Relaxed point defects in La2PdGe (P21/m)

Each is one defect in a periodic cell, named by the atoms that it adds and removes. Nearby atoms may have rearranged, and its site needn't be the most stable one. Unless it was free, the lattice is the bulk crystal's, which may come from another functional.

One Pd vacancy (Ge12La24Pd11, net moment 0.8 μB), relaxed in r2SCAN:
47
Lattice="6.1271 -8.9879 0.039 -9.1074 0 7.7885 -9.2741 0 -7.9055" pbc="T T T"
Pd -7.729 -1.127 -6.233
Ge -6.055 -3.364 -5.565
Ge -6.021 -7.865 -5.538
La -9.161 -3.393 -4.63
La -3.016 -7.861 -4.538
La -12.417 -1.143 -3.368
La -6.286 -5.609 -3.323
La -0.139 -5.541 -3.307
La -6.273 -1.184 -3.345
Ge -9.376 -5.635 -2.383
Ge -3.249 -5.58 -2.351
Ge -9.377 -1.154 -2.393
Ge -3.235 -1.122 -2.351
Pd -7.687 -7.868 -1.703
Pd -13.815 -3.381 -1.745
Pd -7.704 -3.356 -1.706
Pd -1.559 -3.377 -1.669
La -10.647 -7.868 -0.5
La -4.536 -7.864 -0.55
La -10.671 -3.378 -0.541
La 1.598 -3.393 -0.46
La -4.553 -3.338 -0.504
La 1.758 -7.862 -0.383
La -13.827 -5.604 0.386
La -7.741 -5.633 0.406
La -7.777 -1.171 0.42
La -13.872 -1.111 0.363
La -1.65 -5.57 0.452
La -1.567 -1.134 0.461
Pd -10.709 -5.619 1.595
Pd -4.599 -5.628 1.596
Pd -10.727 -1.108 1.557
Pd -4.568 -1.126 1.631
Pd 1.557 -5.615 1.668
Ge -2.902 -7.865 2.22
Ge -9.055 -7.863 2.342
Ge -9.026 -3.362 2.26
Ge -2.906 -3.384 2.285
La -6.007 -7.863 3.22
La 0.115 -7.869 3.244
La -12.128 -3.351 3.191
La -5.994 -3.368 3.228
La -3.141 -5.643 4.532
La -9.257 -1.101 4.499
Ge -6.221 -5.614 5.473
Ge -6.232 -1.119 5.48
Pd -4.505 -7.864 6.174
